Relaxed structures from a DFT study of one Ni atom on free-standing monolayer 1H-WS2 with one W vacancy

They can include metastable forms and reference structures, such as a clean host or a free molecule. Learned potentials proposed many of the starting structures, and made any amorphous part.

A slab (NiS54W26, net moment 2 μB), relaxed in r2SCAN+rVV10:
81
Lattice="14.2655 8.2362 0 -14.2655 8.2362 0 0 0 17" pbc="T T F"
S 1.729 15.466 6.789
S -9.454 7.303 6.924
S 3.206 12.758 6.924
S 3.144 1.86 6.954
S -4.754 4.56 7.018
S -1.6 4.573 7.033
S 1.551 4.587 7.01
S 4.737 4.585 6.993
S 7.91 4.582 7.008
S -6.331 7.312 6.984
S -3.181 7.317 7.006
S -0.021 7.317 7.008
S 3.155 7.317 6.995
S 6.33 7.319 7.006
S 9.497 7.321 7.033
S 4.76 10.049 6.984
S -7.928 10.069 6.973
S -4.768 10.068 6.995
S -1.61 10.063 6.993
S 1.573 10.054 6.973
S 7.932 10.06 7.018
S -3.205 12.822 7.01
S -0.047 12.807 6.954
S 6.362 12.79 6.973
S 11.105 10.052 7.088
S -0.017 1.734 7.2
S 12.745 7.369 7.199
W -11.092 8.213 8.421
W 1.6 13.723 8.42
W -7.925 8.232 8.53
W -9.523 10.972 8.534
W -0.006 10.984 8.534
W 3.166 10.97 8.53
W 4.758 13.716 8.5
W 1.61 2.787 8.589
W -6.349 5.488 8.558
W -3.189 5.501 8.587
W -0.021 5.502 8.59
W 3.151 5.494 8.565
W 6.317 5.488 8.566
W 9.481 5.49 8.59
W -4.769 8.237 8.56
W -1.602 8.244 8.566
W 1.572 8.241 8.556
W 4.739 8.234 8.56
W 7.898 8.234 8.586
W -6.359 10.977 8.556
W -3.191 10.982 8.565
W 6.33 10.977 8.558
W 9.492 10.983 8.605
W -1.618 13.672 8.589
W -1.598 2.811 8.653
W 11.024 8.201 8.653
Ni 13.77 8.512 8.803
S 1.422 15.643 9.838
S 3.145 12.839 10.05
S -4.784 4.592 10.148
S 4.734 4.556 10.118
S 7.89 4.558 10.134
S -9.554 7.316 10.05
S -6.365 7.323 10.116
S -3.19 7.343 10.136
S -0.01 7.346 10.134
S 3.154 7.328 10.124
S 6.303 7.314 10.136
S -11.101 10.012 10.073
S -7.947 10.052 10.105
S -4.777 10.063 10.124
S -1.587 10.081 10.118
S 1.578 10.079 10.105
S 4.733 10.073 10.116
S 7.889 10.07 10.148
S 0.036 12.831 10.073
S 6.311 12.82 10.105
S -0.025 1.915 10.209
S -1.612 4.642 10.184
S 1.579 4.6 10.157
S 9.431 7.297 10.184
S 12.584 7.286 10.211
S 11.058 10.079 10.193
S -3.203 12.79 10.156

A slab (NiS54W26, net moment 2 μB), relaxed in r2SCAN+rVV10:
81
Lattice="14.2655 8.2362 0 -14.2655 8.2362 0 0 0 17" pbc="T T F"
S -0.003 2.021 6.789
S -1.608 4.654 6.926
S 1.603 4.653 6.927
S -7.933 4.578 7.011
S -4.766 4.592 6.976
S 4.761 4.591 6.977
S 7.928 4.578 7.011
S -9.511 7.304 7.012
S -6.345 7.329 6.999
S 6.34 7.328 6.998
S 9.506 7.304 7.01
S -3.177 7.353 6.988
S -0.002 7.37 6.977
S 3.173 7.352 6.988
S -11.077 10.047 6.956
S 11.073 10.048 6.954
S -7.92 10.065 6.996
S -4.757 10.077 7.009
S -1.582 10.094 7.021
S 1.578 10.093 7.021
S 4.752 10.077 7.009
S 7.915 10.065 6.995
S -3.171 12.818 7.034
S 3.168 12.818 7.035
S -0.002 12.845 7.088
S -12.765 7.373 7.201
S 12.762 7.373 7.199
W -1.577 2.78 8.42
W 1.571 2.779 8.421
W -4.751 2.758 8.535
W 4.746 2.758 8.537
W -3.176 5.512 8.533
W -0.002 5.518 8.503
W 3.171 5.511 8.534
W -6.337 5.496 8.559
W 6.332 5.496 8.56
W 9.501 5.486 8.591
W -7.925 8.237 8.569
W -4.759 8.242 8.564
W -1.589 8.248 8.562
W 1.584 8.248 8.562
W 4.755 8.242 8.564
W 7.921 8.237 8.567
W -11.041 8.254 8.591
W 11.037 8.255 8.588
W -6.349 10.982 8.57
W -3.18 10.979 8.589
W -0.002 10.983 8.607
W 3.175 10.978 8.589
W 6.344 10.982 8.569
W 4.761 13.721 8.592
W -1.644 13.702 8.652
W 1.641 13.701 8.653
Ni -0.001 15.925 8.802
S -0.003 1.661 9.835
S -3.13 1.87 10.073
S 3.124 1.87 10.075
S -7.903 4.573 10.137
S -4.742 4.582 10.108
S -1.569 4.558 10.052
S 1.563 4.558 10.052
S 4.737 4.582 10.109
S 7.899 4.574 10.137
S -6.337 7.322 10.128
S -3.169 7.317 10.119
S -0.002 7.31 10.108
S 3.165 7.317 10.12
S 6.333 7.323 10.128
S -7.947 10.077 10.121
S -4.773 10.058 10.14
S 4.769 10.057 10.14
S 7.943 10.077 10.12
S -9.486 7.322 10.159
S 9.483 7.323 10.157
S -1.595 10.052 10.151
S 1.59 10.052 10.151
S -3.223 12.776 10.185
S -0.002 12.793 10.194
S 3.22 12.774 10.186
S -1.655 15.512 10.208
S 1.654 15.509 10.211

A slab (NiS54W26, net moment 2 μB), relaxed in r2SCAN+rVV10:
81
Lattice="14.2655 8.2362 0 -14.2655 8.2362 0 0 0 17" pbc="T T F"
S 3.191 1.843 6.806
S 0.01 1.916 6.791
S -1.595 4.601 6.842
S 1.596 4.642 6.815
S -12.602 7.287 6.79
S -9.447 7.298 6.815
S 3.187 12.791 6.842
S -4.749 4.557 6.881
S 4.769 4.592 6.85
S 7.939 4.584 6.893
S -6.319 7.314 6.862
S -3.169 7.328 6.874
S -0.005 7.347 6.865
S 3.175 7.343 6.862
S 6.35 7.323 6.882
S 9.539 7.316 6.948
S 11.086 10.013 6.926
S -7.904 10.07 6.85
S -4.749 10.074 6.882
S -1.593 10.08 6.893
S 1.571 10.081 6.881
S 4.762 10.064 6.874
S 7.932 10.053 6.893
S -3.161 12.839 6.948
S -0.051 12.831 6.925
S 6.36 12.795 6.865
S 12.831 7.408 7.163
Ni 0.479 0.277 8.197
W 1.583 2.812 8.347
W -11.04 8.201 8.347
W 4.758 2.748 8.394
W -1.625 2.788 8.41
W -9.497 5.49 8.409
W -6.333 5.488 8.432
W -3.167 5.495 8.433
W 0.006 5.503 8.409
W 3.174 5.502 8.412
W 6.333 5.489 8.44
W -7.914 8.234 8.412
W -4.755 8.235 8.438
W -1.588 8.242 8.442
W 1.586 8.244 8.432
W 4.754 8.238 8.438
W -6.346 10.977 8.44
W 3.175 10.983 8.434
W 6.343 10.977 8.442
W 1.602 13.672 8.41
W 9.492 5.48 8.497
W 7.91 8.232 8.468
W -3.182 10.971 8.467
W -0.009 10.984 8.464
W 9.507 10.973 8.465
W 11.076 8.212 8.579
W -1.615 13.722 8.578
S 0.001 1.736 9.8
S -12.762 7.37 9.8
S 3.145 1.816 9.912
S -3.159 1.86 10.045
S -7.926 4.582 9.991
S -4.753 4.586 10.006
S -1.566 4.588 9.989
S 1.584 4.574 9.966
S 4.739 4.561 9.98
S 7.888 4.554 10.024
S -9.512 7.322 9.966
S -6.345 7.319 9.992
S -3.17 7.318 10.003
S 0.005 7.318 9.991
S 3.166 7.318 9.992
S 6.315 7.312 10.014
S -4.776 10.05 10.014
S -7.947 10.06 9.98
S -1.589 10.054 10.024
S 1.595 10.064 10.006
S 4.752 10.068 10.003
S 7.912 10.069 10.025
S 0.031 12.807 10.044
S 3.19 12.822 9.989
S 9.438 7.303 10.074
S -3.222 12.758 10.074
S 12.52 7.229 10.21

A slab (NiS54W26, net moment 2 μB), relaxed in r2SCAN+rVV10:
81
Lattice="14.2655 8.2362 0 -14.2655 8.2362 0 0 0 17" pbc="T T F"
S 12.522 7.229 6.789
S 9.439 7.304 6.924
S -3.221 12.759 6.924
S -3.158 1.861 6.955
S -7.926 4.583 7.008
S -4.753 4.586 6.993
S -1.566 4.588 7.01
S 1.584 4.574 7.034
S 4.739 4.56 7.019
S 7.888 4.554 6.974
S -9.513 7.322 7.033
S -6.346 7.319 7.006
S -3.17 7.318 6.995
S 0.005 7.317 7.008
S 3.166 7.318 7.006
S 6.315 7.312 6.984
S -4.775 10.05 6.984
S -7.947 10.06 7.019
S -1.589 10.054 6.974
S 1.595 10.064 6.993
S 4.752 10.068 6.995
S 7.912 10.07 6.974
S 0.031 12.807 6.954
S 3.189 12.823 7.01
S 3.145 1.816 7.088
S 0.001 1.736 7.2
S -12.763 7.37 7.201
W 11.077 8.213 8.42
W -1.615 13.723 8.421
W 9.492 5.48 8.5
W 7.91 8.232 8.53
W -3.181 10.971 8.53
W -0.01 10.984 8.534
W 9.507 10.973 8.534
W 4.759 2.748 8.605
W -1.625 2.788 8.59
W -9.497 5.49 8.59
W -6.333 5.488 8.566
W -3.167 5.495 8.566
W 0.006 5.503 8.591
W 3.174 5.502 8.587
W 6.334 5.489 8.558
W -7.914 8.234 8.587
W -4.755 8.235 8.56
W -1.588 8.241 8.557
W 1.586 8.244 8.567
W 4.754 8.238 8.56
W -6.345 10.977 8.558
W 3.175 10.983 8.565
W 6.343 10.977 8.556
W 1.601 13.672 8.59
W 1.583 2.811 8.653
W -11.04 8.202 8.653
Ni 0.479 0.278 8.804
S 12.83 7.407 9.837
S -4.75 4.557 10.118
S 4.769 4.593 10.148
S 7.939 4.584 10.105
S -6.319 7.314 10.136
S -3.169 7.328 10.125
S -0.005 7.347 10.134
S 3.175 7.343 10.137
S 6.35 7.323 10.116
S 9.539 7.316 10.05
S 11.086 10.013 10.073
S -7.904 10.07 10.148
S -4.749 10.074 10.116
S -1.594 10.08 10.106
S 1.571 10.081 10.118
S 4.762 10.064 10.125
S 7.932 10.053 10.105
S -3.161 12.839 10.05
S -0.052 12.831 10.074
S 6.36 12.795 10.134
S 3.192 1.843 10.194
S 0.01 1.917 10.211
S -1.595 4.602 10.157
S 1.596 4.643 10.185
S -12.602 7.287 10.21
S -9.447 7.298 10.184
S 3.187 12.791 10.157
